Relaxed structures from a DFT study of a vacancy of N in Si3N4 (P63/m); on the N site with 3 Si at 1.73 Å

They can include metastable forms, forms that only their symmetry keeps from distorting, and reference structures, such as a clean host or a free molecule. Many lattices were held, and may come from another functional. Learned potentials proposed many of the starting structures, and made any amorphous part.

A supercell with the defect (95 N and 72 Si atoms, charge +3), relaxed in r2SCAN:
167
Lattice="0 -13.173 0 11.4082 -6.5865 0 -3.8027 6.5865 11.6245" pbc="T T T"
N 8.607 -15.32 0.727
Si 6.018 -14.392 0.726
Si 10.04 -14.317 0.728
Si 1.85 -13.937 0.726
N 5.243 -12.928 0.725
N 1.36 -11.231 0.726
N 8.959 -11.218 0.727
Si -0.227 -10.493 0.727
Si 7.39 -10.488 0.724
N 0 -8.782 0.728
N 7.606 -8.782 0.721
N 4.819 -8.734 0.727
Si 1.595 -8.124 0.727
Si 9.192 -8.116 0.724
Si 6.236 -7.74 0.724
N 1.441 -6.381 0.727
N 9.039 -6.392 0.727
N 5.195 -4.663 0.725
Si 3.54 -4.601 0.725
N 0.97 -2.167 0.726
N 10.386 -17.576 2.182
Si 7.891 -15.894 2.21
N 6.307 -15.112 2.195
N 10.009 -13.38 2.183
N 2.329 -13.327 2.195
Si 5.182 -11.968 2.212
Si 9.784 -11.663 2.183
Si 2.214 -11.564 2.21
N 3.807 -10.951 2.168
N 6.589 -10.988 2.182
Si 4.022 -9.226 2.184
N 2.421 -8.564 2.183
N 10.024 -8.559 2.182
N 6.205 -6.798 2.182
Si 1.303 -5.474 2.21
Si 9.011 -5.456 2.183
Si 6.058 -5.09 2.213
N 2.772 -4.493 2.195
N -0.024 -4.4 2.169
N 7.626 -4.407 2.168
Si 0.169 -2.7 2.214
N 3.802 -2.195 3.479
N 8.651 -15.359 3.647
Si 5.388 -14.671 3.626
Si 10.042 -14.322 3.649
N 5.188 -12.958 3.623
N 1.371 -11.174 3.647
N 8.974 -11.21 3.637
Si -0.224 -10.49 3.649
Si 7.398 -10.494 3.644
N -0.001 -8.783 3.638
N 4.819 -8.752 3.637
N 7.606 -8.782 3.633
Si 1.589 -8.123 3.649
Si 9.192 -8.106 3.644
Si 6.228 -7.746 3.644
N 1.386 -6.4 3.647
N 9.023 -6.383 3.637
N 5.197 -4.601 3.623
Si 3.613 -3.917 3.625
N 1.022 -2.198 3.624
Si 2.406 -1.169 3.626
Si 5.182 -12.011 5.095
Si 2.211 -11.654 5.091
N 3.8 -10.977 5.081
N 6.584 -10.999 5.085
Si 4.012 -9.259 5.091
N 2.425 -8.561 5.096
N -1.403 -6.792 5.096
N 6.197 -6.788 5.085
Si 1.383 -5.432 5.091
Si 8.988 -5.431 5.091
Si -1.591 -5.069 5.09
Si 6.02 -5.068 5.095
N 0.003 -4.393 5.081
N 2.792 -4.407 5.063
N 7.606 -4.388 5.081
Si 0.206 -2.678 5.096
Si 7.815 -2.673 5.091
N -1.372 -1.972 5.086
N 6.223 -1.966 5.063
N 2.395 -0.213 5.064
N -1.021 2.179 5.096
N 8.62 -15.343 6.54
N 5.207 -12.969 6.536
N 1.373 -11.209 6.54
N 8.979 -11.209 6.539
Si -0.209 -10.5 6.548
Si 7.395 -10.499 6.538
N 4.817 -8.757 6.539
N 7.605 -8.782 6.537
Si 1.592 -8.104 6.547
Si 9.196 -8.105 6.538
Si -1.383 -7.741 6.548
Si 6.224 -7.741 6.538
N 1.415 -6.38 6.54
N 9.02 -6.379 6.539
N 5.179 -4.612 6.536
Si 3.595 -3.913 6.528
N 1.022 -2.178 6.537
N 3.803 -2.196 6.497
Si 5.394 -1.517 6.529
Si 2.42 -1.157 6.529
N 0 -8.782 6.578
Si 5.186 -12.019 7.987
N 3.803 -10.976 7.999
N 6.584 -11 7.988
Si 4.013 -9.261 7.985
N 2.419 -8.556 8.013
N -1.405 -6.8 8.013
N 6.196 -6.788 7.988
Si 1.381 -5.424 7.98
Si -1.593 -5.067 7.985
Si 6.013 -5.067 7.987
N -0.002 -4.391 7.999
N 2.783 -4.41 7.982
N 7.607 -4.391 7.999
Si 0.21 -2.673 7.987
Si 7.809 -2.677 7.981
N -1.372 -1.971 7.988
N 6.229 -1.972 7.982
N 2.397 -0.205 7.982
Si -2.421 1.155 7.985
Si 2.218 1.516 7.981
N -1.013 2.183 8.013
Si 7.381 -10.488 9.432
N 4.849 -8.774 9.431
N 7.605 -8.781 9.447
Si 6.238 -7.734 9.432
N -2.432 -4.586 9.431
N 5.172 -4.62 9.441
Si 3.595 -3.908 9.427
N 1.018 -2.168 9.441
N 3.802 -2.196 9.427
Si -2.213 -1.535 9.432
Si 5.388 -1.52 9.427
Si 2.425 -1.16 9.427
N -2.419 0.188 9.431
N 5.218 0.202 9.441
Si 1.587 -8.086 9.45
Si -1.396 -7.756 9.45
N 1.389 -6.371 9.451
N 1.393 1.982 9.452
Si -0.19 2.669 9.45
N -2.783 4.39 9.451
N 0 -8.782 9.597
Si 5.208 -12.043 10.895
N 3.823 -10.994 10.912
N 6.583 -10.99 10.898
Si 4.089 -9.308 10.868
N 2.504 -8.526 10.881
N 6.205 -6.793 10.898
N -1.473 -6.74 10.881
Si 1.38 -5.381 10.862
Si 5.981 -5.075 10.895
Si -1.589 -4.977 10.867
N 0.005 -4.364 10.911
N 2.787 -4.401 10.889
N 7.581 -4.399 10.911
Si 7.774 -2.7 10.863
Si 0.219 -2.64 10.895
N -1.38 -1.976 10.898
N 6.221 -1.973 10.889
N 2.402 -0.213 10.889
Si -2.5 1.112 10.867
Si 2.254 1.496 10.863
N -1.031 2.093 10.88
